Relaxed crystal structures

Hf6N (R-3), relaxed in r2SCAN:
{"group": "R-3", "cell": {"a": 5.555, "c": 15.381}, "sites": [["Hf", "18f", 0.3264, -0.0004, 0.0854], ["N", "3a", 0, 0, 0]]}

Hf4N (P-3m1), relaxed in r2SCAN:
{"group": "P-3m1", "cell": {"a": 3.203, "c": 10.254}, "sites": [["Hf", "2d", "1/3", "2/3", 0.1268], ["Hf", "2d", "1/3", "2/3", 0.6237], ["N", "1a", 0, 0, 0]]}

Hf7N (P63/mmc), relaxed in r2SCAN:
{"group": "P6_3/mmc", "cell": {"a": 3.202, "c": 35.646}, "sites": [["Hf", "4f", "1/3", "2/3", 0.0365], ["Hf", "4f", "1/3", "2/3", 0.6084], ["Hf", "4f", "1/3", "2/3", 0.1794], ["Hf", "2d", "1/3", "2/3", 0.75], ["N", "2a", 0, 0, 0]]}

Hf7N (P63/mmc), relaxed in PBEsol:
{"group": "P6_3/mmc", "cell": {"a": 3.169, "c": 35.33}, "sites": [["Hf", "4f", "1/3", "2/3", 0.0364], ["Hf", "4f", "1/3", "2/3", 0.6088], ["Hf", "4f", "1/3", "2/3", 0.1796], ["Hf", "2d", "1/3", "2/3", 0.75], ["N", "2a", 0, 0, 0]]}

Hf6N (Pmma), relaxed in r2SCAN:
{"group": "Pmma", "cell": {"a": 15.275, "b": 3.211, "c": 5.591}, "sites": [["Hf", "4i", 0.0859, 0, 0.3288], ["Hf", "4j", 0.0822, 0.5, 0.8393], ["Hf", "2e", 0.25, 0, 0.6665], ["Hf", "2f", 0.25, 0.5, 0.1604], ["N", "2a", 0, 0, 0]]}

Hf8N (P2/m), relaxed in r2SCAN:
{"group": "P2/m", "cell": {"a": 5.573, "b": 3.209, "c": 10.16, "beta": 90.1}, "sites": [["Hf", "2m", 0.3274, 0, 0.1308], ["Hf", "2n", 0.8383, 0.5, 0.1234], ["Hf", "2m", 0.6651, 0, 0.374], ["Hf", "2n", 0.1639, 0.5, 0.377], ["N", "1a", 0, 0, 0]]}

Hf8N (P-3m1), relaxed in r2SCAN:
{"group": "P-3m1", "cell": {"a": 6.416, "c": 5.116}, "sites": [["Hf", "6i", 0.1648, 0.8352, 0.2495], ["Hf", "2d", "1/3", "2/3", 0.7344], ["N", "1a", 0, 0, 0]]}

Hf8N (Pnnm), relaxed in r2SCAN:
{"group": "Pnnm", "cell": {"a": 5.098, "b": 11.115, "c": 6.437}, "sites": [["Hf", "4g", 0.2517, 0.1644, 0], ["Hf", "4g", 0.2464, 0.6659, 0], ["Hf", "8h", 0.2499, 0.9177, 0.2466], ["N", "2a", 0, 0, 0]]}
